Relaxed structures: Ag9In4 with Pb on 3 of 16 In sites

The cell and atoms relaxed within their starting symmetry. The learned potential PET-MAD chose the sites of any additives.

The crystal (Ag36In13Pb3), relaxed in r2SCAN:
52
Lattice="10.0015 0.0145 -0.0068 0.0145 10.0131 -0.008 -0.0068 -0.0079 10.011" pbc="T T T"
Ag 9.917 6.459 0.016
In 6.801 7.004 0.327
In 3.232 2.872 0.392
Ag 1.031 1.016 1.027
Ag 8.943 8.98 1.047
Ag 5.044 4.923 1.379
Ag 1.994 5.223 1.456
Ag 8.298 1.77 1.735
Ag 8.019 4.702 1.691
Ag 1.72 8.22 1.697
Ag 4.869 8.469 1.831
Ag 5.379 1.762 1.954
In 0.366 3.29 2.918
In 9.68 6.729 2.924
Ag 6.757 6.766 3.242
In 7.092 9.729 3.203
Pb 3.008 0.303 3.296
Ag 3.306 3.367 3.318
Ag 9.958 0.025 3.549
Pb 3.668 6.453 3.679
In 6.201 3.879 3.795
Ag 8.349 2.046 4.702
Ag 1.332 7.95 4.851
Ag 5.217 1.482 4.962
Ag 8.573 5.02 4.996
Ag 1.402 4.961 5.087
Ag 5.36 8.622 5.114
Ag 1.485 2.066 5.264
Ag 8.351 8.003 5.314
In 3.737 3.704 6.21
In 6.18 6.152 6.173
Ag 9.91 0.06 6.446
Ag 6.718 3.303 6.715
Ag 3.282 6.635 6.726
Pb 3.032 9.665 6.69
In 7.01 0.374 6.874
In 9.626 3.261 7.079
In 0.322 6.665 7.151
Ag 4.714 1.785 8.092
Ag 5.369 8.21 8.064
Ag 1.708 1.756 8.274
Ag 7.972 5.325 8.308
Ag 8.278 8.276 8.262
Ag 2.025 4.668 8.43
Ag 4.989 4.97 8.55
Ag 8.96 1.037 8.974
Ag 1.021 8.931 8.959
In 6.822 3.004 9.662
In 3.271 7.053 9.659
Ag 6.426 0.044 9.948
Ag 3.544 9.989 9.912
Ag 9.951 3.56 9.984
